Relaxed structures: amorphous SiO2/HfO2 with an oxide layer of 75% Ce and 25% Y

Each slab has the added oxide between SiO2 below and HfO2 above. Learned potentials melted, quenched and relaxed it. DFT then relaxed only its middle, for up to 12 steps.

A slab (Ce6Hf24O111Si24Y2), relaxed in r2SCAN:
167
Lattice="10.5 0 0 0 10.5 0 0 0 30" pbc="T T F"
O 1.498 8.148 5.49
O 4.139 8.991 5.62
O 9.318 9.075 5.592
O 3.448 6.298 5.91
O 6.758 9.815 5.859
Si 2.994 7.885 6.093
Si 0.307 8.926 6.281
O 0.81 10.486 6.384
Si 5.265 9.789 6.546
Si 8.231 9.89 6.518
O 5.073 0.924 6.72
O 8.931 0.849 6.91
O 4.364 3.748 6.951
O 0.397 2.699 7.162
Si 3.603 5.219 7.171
Si 0.012 1.104 7.273
Si 4.455 2.186 7.557
O 2.082 4.79 7.601
O 2.825 8.132 7.701
O 10.45 8.149 7.699
O 2.952 1.601 7.756
O 5.263 8.869 7.923
O 8.076 9.159 7.951
Si 1.056 3.74 8.271
O 4.382 6.175 8.278
O 8.307 6.559 8.37
Si 9.045 8.014 8.529
Si 4.171 7.804 8.559
O 0.596 0.721 8.771
O 5.297 2.321 8.956
Si 2.056 1.378 9.089
O 6.665 4.502 9.071
O 10.365 4.466 9.078
O 1.821 2.937 9.478
Si 7.604 5.711 9.613
Si 6.399 3.083 9.833
O 7.53 1.89 10.07
O 9.33 8.142 10.096
O 4.106 8.319 10.105
O 2.897 0.6 10.173
O 6.724 6.721 10.558
O 6.013 10.223 10.611
Si 10.091 4.377 10.726
O 8.557 4.913 10.663
Si 7.258 0.663 11.133
Si 4.83 9.289 11.21
O 10.359 2.835 11.349
O 5.895 3.457 11.322
O 8.572 10.253 11.404
Si 9.162 8.744 11.568
Si 2.68 0.706 11.77
O 0.242 5.245 11.908
O 1.077 0.525 12.098
Si 6.639 7.104 12.149
O 3.827 10.167 12.185
O 2.588 2.288 12.331
O 5.492 8.294 12.307
O 0.072 8.571 12.286
O 6.824 1.347 12.54
Si 0.842 2.129 12.451
O 8.079 7.885 12.485
Si 6.509 2.941 12.751
O 6.177 6.086 13.245
O 7.822 3.723 13.287
O 2.43 8.026 13.561
Si 0.864 8.299 13.69
O 5.335 3.215 13.855
O 0.513 2.529 13.964
Ce 9.936 4.753 13.967
O 1.803 5.081 14.276
O 0.101 7.051 14.434
Ce 3.214 3.773 14.498
O 0.412 9.563 14.64
Ce 4.362 7.924 14.66
Y 6.686 4.699 15.045
O 8.37 6.024 14.985
O 4.19 9.91 15.001
Ce 8.457 8.13 15.278
O 4.616 5.743 15.403
O 6.445 8.216 15.53
O 6.198 1.069 16.039
O 8.187 3.013 16.02
Ce 0.583 0.599 16.129
O 2.902 2.208 16.063
O 10.358 4.661 16.116
O 8.843 0.447 16.249
Hf 4.295 0.67 16.524
Si 7.653 1.558 16.503
Ce 1.106 6.317 16.551
O 2.703 7.712 16.63
O 2.881 4.746 16.726
O 5.519 3.98 16.821
O 9.802 7.958 16.896
Si 4.472 5.255 17.047
O 2.386 10.36 16.95
O 0.695 2.035 17.816
O 5.082 6.513 17.894
O 7.473 1.9 18.146
Hf 2.456 3.113 18.098
Y 9.421 3.495 18.087
O 4.517 9.901 18.198
O 4.311 1.953 18.261
O 7.658 7.325 18.429
Hf 2.423 8.856 18.403
O 0.454 9.94 18.436
O 0.913 4.573 18.493
O 7.591 4.571 18.528
O 7.63 9.751 18.64
O 4.088 4.436 18.725
Hf 5.962 3.376 18.812
O 1.074 7.345 18.762
Hf 9.344 8.57 18.827
Hf 5.925 8.393 18.878
O 3.743 7.825 19.515
O 9.433 1.918 19.837
Hf 0.637 0.852 19.924
O 2.358 2.052 19.873
Hf 4.239 0.727 19.97
Hf 7.731 0.755 19.979
Hf 7.732 5.972 19.993
Hf 0.618 5.829 20.068
Hf 4.288 6.006 20.063
O 5.974 1.906 20.233
O 9.455 7.158 20.22
O 2.458 10.024 20.276
O 9.462 4.667 20.431
O 6.064 7.164 20.416
O 5.956 4.654 20.466
O 5.834 9.882 20.456
O 9.453 9.949 20.5
O 2.47 5.155 20.573
O 0.707 0.635 22.135
O 4.192 0.627 22.13
O 7.712 0.629 22.135
O 0.709 5.884 22.13
O 4.208 5.88 22.133
O 7.69 5.883 22.135
O 0.702 3.361 22.333
O 4.201 3.351 22.316
O 7.697 3.357 22.323
O 0.707 8.607 22.322
O 4.205 8.603 22.324
O 7.709 8.607 22.332
Hf 2.455 4.474 22.614
Hf 5.947 4.476 22.618
Hf 9.45 4.472 22.615
Hf 2.456 9.725 22.616
Hf 5.955 9.718 22.614
Hf 9.459 9.726 22.621
Hf 0.703 1.888 23.719
Hf 4.199 1.887 23.711
Hf 7.7 1.89 23.713
Hf 0.707 7.14 23.713
Hf 4.204 7.136 23.717
Hf 7.703 7.136 23.719
O 2.451 0.596 24.091
O 5.95 0.596 24.077
O 9.457 0.598 24.093
O 2.456 3.039 24.142
O 5.947 3.037 24.142
O 9.445 3.037 24.141
O 2.456 5.847 24.085
O 5.949 5.844 24.096
O 9.452 5.847 24.081
O 2.454 8.289 24.143
O 5.954 8.286 24.144
O 9.459 8.287 24.145

A slab (Ce6Hf24O111Si24Y2), relaxed in r2SCAN:
167
Lattice="10.5 0 0 0 10.5 0 0 0 30" pbc="T T F"
O 9.98 6.447 5.391
O 8.835 9.25 5.412
O 1.002 4.284 5.737
O 8.344 1.584 5.818
Si 9.176 7.733 6.03
O 8.813 4.104 6.133
O 4.013 0.08 6.193
O 3.7 4.014 6.155
Si 10.143 5.045 6.232
O 7.734 7.048 6.222
O 5.351 8.254 6.185
Si 8.335 0.041 6.341
O 2.123 1.965 6.258
O 6.27 3.27 6.403
Si 2.203 3.553 6.563
O 1.362 9.98 6.617
Si 7.845 2.907 6.654
O 6.756 10.362 6.68
Si 2.582 0.539 6.845
O 5.545 5.747 6.773
Si 5.262 9.753 6.809
Si 6.294 7.138 6.903
Si 5.084 4.227 6.971
O 10.095 8.07 7.326
O 9.394 0.018 7.596
Si 0.196 9.522 7.682
O 10.331 5.324 7.834
O 1.98 3.914 8.151
O 7.871 2.614 8.269
O 2.798 0.661 8.444
O 6.611 7.559 8.45
O 4.989 9.603 8.396
O 4.756 4.007 8.541
Si 0.583 4.335 8.881
O 10.26 2.956 9.053
O 0.914 9.46 9.13
O 4.374 6.904 9.285
Si 5.387 8.234 9.263
Si 8.773 2.679 9.6
Si 4.64 5.288 9.638
Si 1.997 0.025 9.765
O 0.78 5.099 10.27
O 8.844 1.327 10.521
O 8.274 3.917 10.51
O 3.371 4.898 10.544
O 6.016 5.269 10.467
O 5.975 8.775 10.651
O 3.162 9.941 10.744
O 1.003 0.88 10.757
Si 2.023 5.457 11.216
Si 6.976 4.325 11.373
Si 10.11 1.072 11.608
O 2.052 7.043 11.568
O 6.175 2.975 11.807
Ce 6.756 10.092 12.081
O 9.491 10.207 12.341
Si 3.449 10.095 12.374
O 10.248 2.27 12.626
O 3.696 1.183 12.675
O 1.904 4.688 12.651
O 7.34 5.179 12.702
O 4.819 9.394 12.929
O 0.019 7.848 13.032
Si 1.631 7.768 12.976
O 7.854 8.372 12.983
O 2.215 9.271 13.053
O 4.4 5.476 13.375
Si 9.361 8.926 13.389
Ce 4.938 2.796 13.524
O 6.445 0.734 13.829
Si 2.858 5.31 13.864
Ce 6.397 6.435 14.118
O 2.2 6.782 14.16
Y 0.403 2.879 14.575
O 1.668 1.228 14.91
O 2.822 4.054 14.888
O 9.35 9.259 14.942
O 5.846 4.226 15.24
O 4.386 1.744 15.34
O 6.326 8.334 15.416
Hf 5.534 10.187 15.402
O 8.804 2.696 15.491
O 7.802 6.126 15.67
Si 2.936 0.941 15.804
O 3.596 9.962 15.867
O 0.147 4.448 16.176
Y 8.403 8.139 16.446
Ce 7.957 3.955 16.662
Ce 4.214 3.81 16.868
O 2.382 5.937 16.902
O 6.427 0.28 16.988
Si 0.78 5.632 17.047
O 10.143 6.846 17.125
O 2.758 1.748 17.184
O 6.068 3.058 17.725
O 0.805 5.36 18.716
O 4.843 5.56 18.686
Hf 6.535 1.291 18.777
O 8.38 2.791 18.8
O 3.671 3.341 18.846
O 7.993 5.487 18.778
O 8.056 8.024 18.789
O 1.011 0.245 18.938
O 8.341 0.22 18.854
Ce 2.923 6.863 18.979
O 4.8 8.19 18.983
O 4.58 0.675 19.082
O 0.964 2.766 19.083
O 0.998 7.964 19.094
Hf 2.688 1.512 19.242
Hf 9.771 6.747 19.279
Hf 9.897 1.437 19.426
Hf 6.36 6.78 19.377
Hf 8.038 4.08 20.415
O 6.453 0.04 20.546
Hf 1.077 4.152 20.488
Hf 4.583 4.151 20.471
O 2.807 5.317 20.547
Hf 1.109 9.397 20.513
Hf 8.133 9.424 20.478
Hf 4.618 9.576 20.477
O 2.802 0.042 20.722
O 6.253 2.792 20.663
O 9.775 5.271 20.679
O 6.334 5.327 20.761
O 9.853 0.037 20.893
O 9.726 7.992 20.912
O 2.892 8.078 20.906
O 2.797 2.757 20.993
O 9.745 2.768 20.985
O 6.439 8.023 20.96
O 1.061 3.921 22.588
O 4.56 3.92 22.592
O 8.064 3.924 22.594
O 1.066 9.17 22.601
O 4.575 9.174 22.599
O 8.07 9.175 22.604
O 1.066 1.396 22.783
O 4.566 1.397 22.789
O 8.066 1.401 22.795
O 1.066 6.649 22.787
O 4.566 6.65 22.786
O 8.066 6.651 22.794
Hf 2.815 2.515 23.073
Hf 6.315 2.515 23.08
Hf 9.817 2.516 23.076
Hf 2.817 7.766 23.081
Hf 6.318 7.767 23.086
Hf 9.818 7.769 23.087
Hf 1.064 5.179 24.171
Hf 4.562 5.18 24.173
Hf 8.065 5.181 24.178
Hf 1.068 10.434 24.179
Hf 4.567 10.432 24.181
Hf 8.068 10.433 24.185
O 2.813 3.89 24.542
O 6.313 3.89 24.547
O 9.815 3.892 24.545
O 2.814 1.083 24.604
O 6.314 1.083 24.609
O 9.821 1.084 24.606
O 2.815 6.33 24.602
O 6.312 6.329 24.609
O 9.817 6.331 24.607
O 2.82 9.141 24.55
O 6.318 9.143 24.555
O 9.818 9.142 24.558

A slab (Ce6Hf24O111Si24Y2), relaxed in r2SCAN:
167
Lattice="10.5 0 0 0 10.5 0 0 0 30" pbc="T T F"
O 6.786 10.088 5.484
O 1.712 0.873 5.612
O 9.535 0.22 5.689
O 4.285 0.281 5.677
O 4.627 8.132 5.743
O 7.779 2.079 6.043
O 3.583 2.873 6.036
O 4.343 5.45 5.991
O 2.183 6.984 6.059
Si 5.308 9.598 6.094
Si 8.001 0.454 6.222
Si 3.167 1.306 6.245
Si 0.483 0.132 6.424
O 9.868 6.897 6.368
Si 3.774 6.914 6.455
O 8.024 4.979 6.635
O 0.832 9.074 6.697
Si 4.42 4.039 6.819
Si 0.841 7.464 6.846
Si 7.532 3.424 6.967
O 5.934 3.531 7.025
Si 8.569 6.41 7.257
O 7.524 7.674 7.499
O 5.565 9.463 7.691
O 3.092 1.121 7.85
O 7.997 10.326 7.751
O 0.487 0.898 7.87
O 3.866 6.94 8.099
O 8.294 2.97 8.318
O 3.903 4.361 8.333
Si 7.041 9.083 8.253
O 1.005 6.893 8.37
Si 1.804 0.98 8.815
O 9.058 6.115 8.768
Si 3.947 5.738 9.206
O 1.694 2.577 9.535
Si 10.451 6.389 9.504
O 6.422 1.765 9.625
Si 7.742 2.736 9.788
O 6.993 8.968 9.839
O 1.951 10.326 9.934
O 0.269 4.928 10.148
O 2.648 5.344 10.1
O 5.176 5.571 10.249
Si 1.658 4.037 10.328
O 7.305 4.173 10.365
O 10.175 7.649 10.533
O 4.129 0.746 10.798
O 8.815 2.097 10.777
Si 5.558 1.432 10.948
Si 5.992 4.52 11.237
Si 2.882 10.303 11.302
Si 6.813 9.166 11.433
O 9.817 10.398 11.442
Si 9.777 8.806 11.632
O 6.435 0.25 11.726
O 5.428 2.932 11.674
O 3.276 8.771 11.754
O 1.848 3.697 11.908
O 8.202 8.522 12.033
Si 9.245 1.308 12.119
O 5.725 8.251 12.113
O 2.16 0.431 12.567
O 6.358 5.299 12.565
O 0.033 1.998 12.788
O 0.093 8.34 12.927
Si 4.339 8.296 12.964
Si 0.78 3.413 13.081
O 10.11 4.494 13.183
O 8.184 1.283 13.321
Y 9.343 6.427 13.326
O 4.218 6.869 13.692
O 4.331 9.499 14.068
Ce 1.212 9.94 14.258
Ce 6.214 1.817 14.496
O 7.078 3.602 14.516
O 1.399 3.135 14.559
Ce 5.721 5.441 14.634
O 7.734 6.524 14.74
O 4.413 3.402 14.961
O 10.139 0.323 15.059
O 0.02 6.715 15.061
Ce 9.472 2.376 15.512
O 2.464 0.492 15.697
O 2.329 8.153 15.728
Ce 2.867 2.598 16.095
Hf 4.016 9.533 16.115
O 4.913 0.972 16.199
O 7.546 1.599 16.187
Si 1.179 7.042 16.163
O 9.369 4.326 16.588
O 5.559 8.369 16.565
O 6.499 5.271 16.748
Ce 8.605 6.194 16.669
O 1.586 5.579 16.802
O 0.573 2.028 16.998
O 0.22 7.895 17.217
Y 6.04 1.497 18.081
O 4.134 9.774 18.193
O 4.764 3.393 18.271
O 2.265 3.212 18.524
Hf 5.749 8.398 18.549
O 7.374 3.247 18.622
O 4.838 6.564 18.643
O 7.419 6.908 18.565
O 7.012 10.057 18.638
Hf 6.036 4.884 18.731
Hf 1.146 5.018 18.76
O 1.561 10.235 18.834
Hf 0.79 1.694 18.944
O 2.17 6.843 18.895
Hf 0.809 8.362 19.077
O 10.08 6.233 19.196
O 10.354 3.525 19.52
O 9.484 1.137 19.57
O 4.524 1.341 19.943
O 9.615 8.692 20.038
Hf 3.599 3.146 20.125
Hf 3.318 10.186 20.095
Hf 8.52 3.051 20.18
Hf 8.498 6.865 20.241
Hf 8.2 10.198 20.221
Hf 3.607 6.66 20.273
O 4.545 8.515 20.311
O 4.735 4.832 20.443
O 2.051 1.557 20.647
O 2.14 4.932 20.593
O 7.566 4.984 20.557
O 7.28 1.475 20.739
O 7.2 8.412 20.728
O 2.029 8.503 20.753
O 3.246 3.216 22.341
O 8.498 3.212 22.337
O 3.247 6.715 22.34
O 8.496 6.711 22.338
O 3.246 10.213 22.34
O 8.496 10.211 22.338
O 0.718 3.212 22.537
O 5.969 3.211 22.535
O 0.719 6.714 22.535
O 5.968 6.712 22.533
O 0.718 10.214 22.536
O 5.967 10.212 22.534
Hf 1.831 1.463 22.824
Hf 7.081 1.462 22.82
Hf 1.831 4.965 22.824
Hf 7.082 4.962 22.82
Hf 1.833 8.464 22.823
Hf 7.081 8.463 22.821
Hf 4.496 3.212 23.925
Hf 9.744 3.211 23.924
Hf 4.495 6.711 23.924
Hf 9.744 6.711 23.924
Hf 4.495 10.211 23.925
Hf 9.745 10.211 23.925
O 0.389 1.461 24.348
O 3.197 1.465 24.298
O 5.64 1.462 24.347
O 8.447 1.465 24.296
O 0.388 4.962 24.346
O 3.197 4.969 24.3
O 5.64 4.961 24.346
O 8.447 4.964 24.297
O 0.389 8.462 24.348
O 3.198 8.465 24.299
O 5.641 8.461 24.344
O 8.447 8.463 24.296

A slab (Ce6Hf24O111Si24Y2), relaxed in r2SCAN:
167
Lattice="10.5 0 0 0 10.5 0 0 0 29" pbc="T T F"
O 10.209 9.089 5.235
O 7.659 10.104 5.226
O 9.969 1.146 5.323
O 5.818 1.536 5.34
O 5.078 9.391 5.3
O 4.571 6.675 5.416
O 2.568 8.235 5.436
O 1.618 2.688 5.586
Si 6.171 0 5.801
O 4.926 4.071 5.787
O 2.42 5.132 5.827
Si 9.177 10.267 5.756
Si 4.148 8.184 5.89
Si 1.2 8.951 5.95
O 7.561 3.459 5.975
O 1.77 10.483 5.961
Si 0.911 1.338 6.092
Si 6.017 2.934 6.179
Si 4.015 5.354 6.205
Si 1.333 4.062 6.42
O 10.188 4.301 6.427
Si 8.727 3.839 7.064
O 0.701 8.116 7.254
O 6.209 0.022 7.431
O 9.097 10.41 7.396
O 4.386 8.223 7.512
O 0.667 1.459 7.691
O 5.759 2.565 7.75
O 4.184 5.686 7.813
O 1.819 3.884 7.942
O 8.077 5.046 7.925
O 8.884 2.545 8.037
Si 9.695 1.157 8.282
Si 5.887 1.155 8.541
Si 4.749 7.035 8.573
O 6.361 6.863 8.783
Si 0.97 7.788 8.788
O 1.635 6.304 8.865
O 4.386 0.919 9.181
Si 7.319 5.653 9.227
Si 1.5 4.615 9.379
O 2.012 8.728 9.587
O 10.114 7.747 9.687
O 6.925 1.072 9.78
O 10.407 4.997 9.85
O 9.849 0.983 9.86
O 4.255 7.448 10.035
O 6.528 4.517 10.063
O 1.151 3.09 10.199
O 1.816 0.64 10.268
O 2.896 4.707 10.305
Si 3.401 0.797 10.45
O 8.239 6.311 10.422
Si 9.857 6.33 10.488
Si 0.627 1.677 10.625
Si 3.11 8.362 10.709
O 3.748 9.83 11.153
Si 7.018 1.169 11.41
O 3.504 2.084 11.427
Si 3.287 3.713 11.52
Si 6.353 4.131 11.62
O 8.339 0.358 11.932
O 7.119 2.723 11.852
O 4.796 4.105 11.961
O 10.285 6.6 12.047
O 5.766 0.486 12.136
O 2.799 7.717 12.136
O 0.17 1.738 12.209
Ce 8.761 8.372 12.512
O 2.31 4.075 12.762
O 6.901 5.165 12.763
O 10.288 9.751 12.917
Si 9.623 0.751 12.982
Y 1.718 6.222 13.227
O 6.747 8.432 13.283
Ce 4.845 9.51 13.359
O 8.893 1.27 14.29
Si 6.269 5.237 14.266
O 4.714 5.678 14.364
O 9.054 8.215 14.559
Ce 1.977 2.688 14.669
O 3.56 0.08 14.752
O 1.078 0.825 14.821
O 6.233 0.008 14.917
O 2.346 7.918 15
O 0.272 3.574 15.127
O 2.137 5.303 15.133
O 7.114 6.329 15.147
O 6.69 3.92 15.174
Ce 7.336 8.502 15.669
Hf 1.679 9.699 15.735
Y 7.444 1.79 15.767
O 5.019 8.354 15.767
Hf 3.736 6.556 15.908
Hf 4.806 0.015 16.43
O 9.338 5.355 16.405
Hf 0.731 4.819 16.667
O 5.388 1.854 16.786
Hf 7.5 5.116 16.812
O 2.225 3.17 16.926
O 7.592 10.249 17.102
O 5.253 5.844 17.218
O 0.311 9.695 17.181
O 2.943 10.088 17.255
O 2.371 6.097 17.379
O 7.707 3.246 17.735
O 7.525 6.78 18.034
O 0.094 3.389 18.19
O 5.321 9.903 18.321
O 0.098 6.581 18.386
Ce 5.347 3.005 18.843
Hf 2.093 2.995 18.919
O 3.724 4.219 19.006
Hf 5.551 6.643 19.079
O 3.766 7.621 19.127
Hf 7.3 10.111 19.083
Hf 10.499 10.095 19.069
O 8.983 0.948 19.177
O 3.642 1.597 19.18
Hf 1.958 6.62 19.204
Hf 9.072 3.03 19.312
O 8.956 8.832 19.406
Ce 3.519 9.946 19.438
Hf 9.025 6.76 19.469
O 1.208 1.179 19.724
O 6.519 1.354 19.821
O 6.213 4.921 19.786
O 1.371 8.572 19.785
O 1.447 4.795 19.87
O 8.769 4.864 19.857
O 6.48 8.294 19.855
O 5.04 3.099 21.419
O 10.289 3.096 21.415
O 5.043 6.597 21.418
O 10.294 6.599 21.418
O 5.043 10.1 21.42
O 10.292 10.101 21.418
O 2.318 3.098 21.617
O 7.568 3.097 21.615
O 2.321 6.596 21.616
O 7.571 6.598 21.613
O 2.321 10.098 21.616
O 7.569 10.098 21.622
Hf 1.207 1.347 21.901
Hf 6.457 1.348 21.905
Hf 1.207 4.848 21.902
Hf 6.456 4.848 21.902
Hf 1.209 8.348 21.902
Hf 6.458 8.347 21.904
Hf 3.792 3.097 23.006
Hf 9.044 3.096 23.003
Hf 3.795 6.596 23.005
Hf 9.043 6.596 23.003
Hf 3.794 10.098 23.005
Hf 9.047 10.097 23.006
O 2.649 1.348 23.428
O 5.09 1.349 23.377
O 7.901 1.349 23.43
O 10.342 1.348 23.375
O 2.648 4.848 23.431
O 5.09 4.846 23.375
O 7.899 4.848 23.426
O 10.339 4.847 23.373
O 2.651 8.348 23.427
O 5.091 8.346 23.376
O 7.9 8.345 23.43
O 10.341 8.349 23.374

A slab (Ce6Hf24O111Si24Y2), relaxed in r2SCAN:
167
Lattice="10.5 0 0 0 10.5 0 0 0 30" pbc="T T F"
O 7.376 3.233 5.217
O 6.539 0.26 5.625
Si 7.037 1.801 6.002
O 9.09 5.178 6.117
O 6.461 5.6 6.171
Si 7.638 4.477 6.258
O 8.537 1.467 6.53
O 4.227 7.091 6.631
O 10.352 9.984 6.586
O 5.668 2.308 6.742
O 6.605 8.215 6.689
O 0.634 2.072 6.81
O 10.481 7.232 6.845
Si 6.073 9.755 6.841
Si 5.798 6.813 7
O 4.453 9.65 6.978
Si 9.944 0.983 7.116
O 2.06 8.692 7.112
O 3.15 3.108 7.207
O 0.946 4.693 7.219
Si 10.15 5.696 7.242
Si 3.575 8.362 7.448
Si 0.469 8.68 7.362
Si 1.544 3.213 7.548
O 7.687 3.846 7.756
Si 4.573 2.698 7.868
O 6.627 10.364 8.257
O 5.784 6.479 8.607
O 9.738 0.863 8.717
O 9.519 5.755 8.736
O 4.537 1.378 8.823
O 5.279 3.87 8.782
O 0.088 8.867 8.944
O 3.736 7.984 9.037
O 1.504 2.949 9.136
Si 6.876 3.673 9.14
Si 5.978 0.838 9.389
O 7.015 2.123 9.586
Si 10.286 10.235 9.734
Si 4.901 7.143 9.835
O 1.175 0.413 10.207
O 7.466 4.814 10.168
Si 8.883 5.764 10.207
Si 1.128 2.019 10.415
O 4.249 5.933 10.729
O 8.733 7.278 10.7
O 5.654 0.214 10.837
O 10.135 2.451 10.927
O 5.767 7.943 10.947
O 9.239 9.881 10.889
O 9.772 5.005 11.299
O 2.108 2.219 11.671
O 5.186 2.634 11.719
Si 9.064 8.51 11.739
O 2.254 4.717 11.824
Si 9.663 3.55 12.013
Si 3.246 5.953 12.033
O 2.328 7.272 12.035
Si 5.35 1.061 12.228
Ce 6.111 4.382 12.359
Si 6.334 7.861 12.518
O 8.212 3.303 12.62
O 10.444 8.327 12.571
O 7.741 8.685 12.637
Si 1.944 3.425 12.711
O 6.8 6.31 12.763
O 4.001 0.722 13.075
O 6.562 0.865 13.232
O 0.351 3.6 13.168
Si 1.304 7.726 13.239
O 4.161 5.623 13.336
O 5.269 8.34 13.624
O 2.759 3.227 14.065
O 0.841 6.444 14.124
O 2.239 8.656 14.169
O 5.864 3.594 14.365
Y 7.828 1.95 14.475
O 9.878 1.271 14.615
Hf 3.499 1.414 14.855
Hf 3.953 8.528 15.153
O 8.785 3.845 15.323
Ce 0.187 4.876 15.387
Ce 4.551 4.771 15.527
O 1.81 0.721 15.73
Si 0.274 1.351 15.912
O 4.333 10.363 15.851
O 4.538 6.863 16.236
O 3.796 2.722 16.424
O 0.777 2.893 16.382
O 2.37 5.066 16.52
O 6.999 2.081 16.638
O 2.711 8.528 16.932
O 6.412 4.913 16.963
O 10.071 0.738 17.199
Hf 8.048 3.834 17.169
O 9.652 5.404 17.19
Hf 2.288 3.367 17.766
Y 2.71 10.462 17.77
Ce 2.665 6.729 18.083
Ce 6.415 1.053 18.511
O 8.405 2.414 18.716
Ce 6.286 6.266 18.813
O 0.774 7.433 18.775
O 8.152 7.449 18.824
O 4.67 10.167 18.75
O 1.232 4.793 18.917
O 4.324 5.23 18.896
O 1.119 2.198 19.022
O 8.035 4.859 19.05
O 0.992 10.042 19.028
O 8.1 10.254 18.973
O 3.675 2.59 19.09
Hf 9.925 0.894 19.226
Hf 9.755 6.208 19.201
O 3.041 7.856 19.951
O 6.227 2.481 20.175
O 6.062 7.8 20.264
Hf 4.517 3.805 20.417
Hf 8.032 8.831 20.442
Hf 8.002 3.454 20.526
Hf 1.064 8.737 20.472
Hf 4.521 9.209 20.543
Hf 0.9 3.582 20.553
O 9.755 7.609 20.745
O 9.742 2.33 20.8
O 6.264 4.914 20.924
O 9.829 4.892 20.878
O 9.784 10.108 20.939
O 6.325 10.19 20.984
O 2.727 4.492 21.065
O 2.756 10.112 21.051
O 1.027 3.678 22.631
O 4.521 3.679 22.63
O 8.024 3.683 22.625
O 1.021 8.929 22.628
O 4.53 8.93 22.626
O 8.02 8.931 22.629
O 1.023 0.954 22.828
O 4.526 0.954 22.822
O 8.024 0.959 22.813
O 1.026 6.204 22.824
O 4.524 6.206 22.82
O 8.023 6.207 22.821
Hf 2.774 5.089 23.116
Hf 6.273 5.091 23.111
Hf 9.773 5.093 23.111
Hf 2.773 10.342 23.111
Hf 6.276 10.339 23.111
Hf 9.771 10.341 23.112
Hf 1.024 2.427 24.216
Hf 4.526 2.424 24.213
Hf 8.024 2.425 24.207
Hf 1.024 7.675 24.212
Hf 4.525 7.675 24.211
Hf 8.023 7.676 24.212
O 2.775 1.276 24.639
O 6.278 1.274 24.636
O 9.769 1.278 24.639
O 2.773 3.717 24.59
O 6.272 3.716 24.581
O 9.772 3.719 24.583
O 2.775 6.528 24.639
O 6.272 6.525 24.638
O 9.773 6.527 24.637
O 2.774 8.968 24.58
O 6.273 8.968 24.587
O 9.768 8.969 24.584
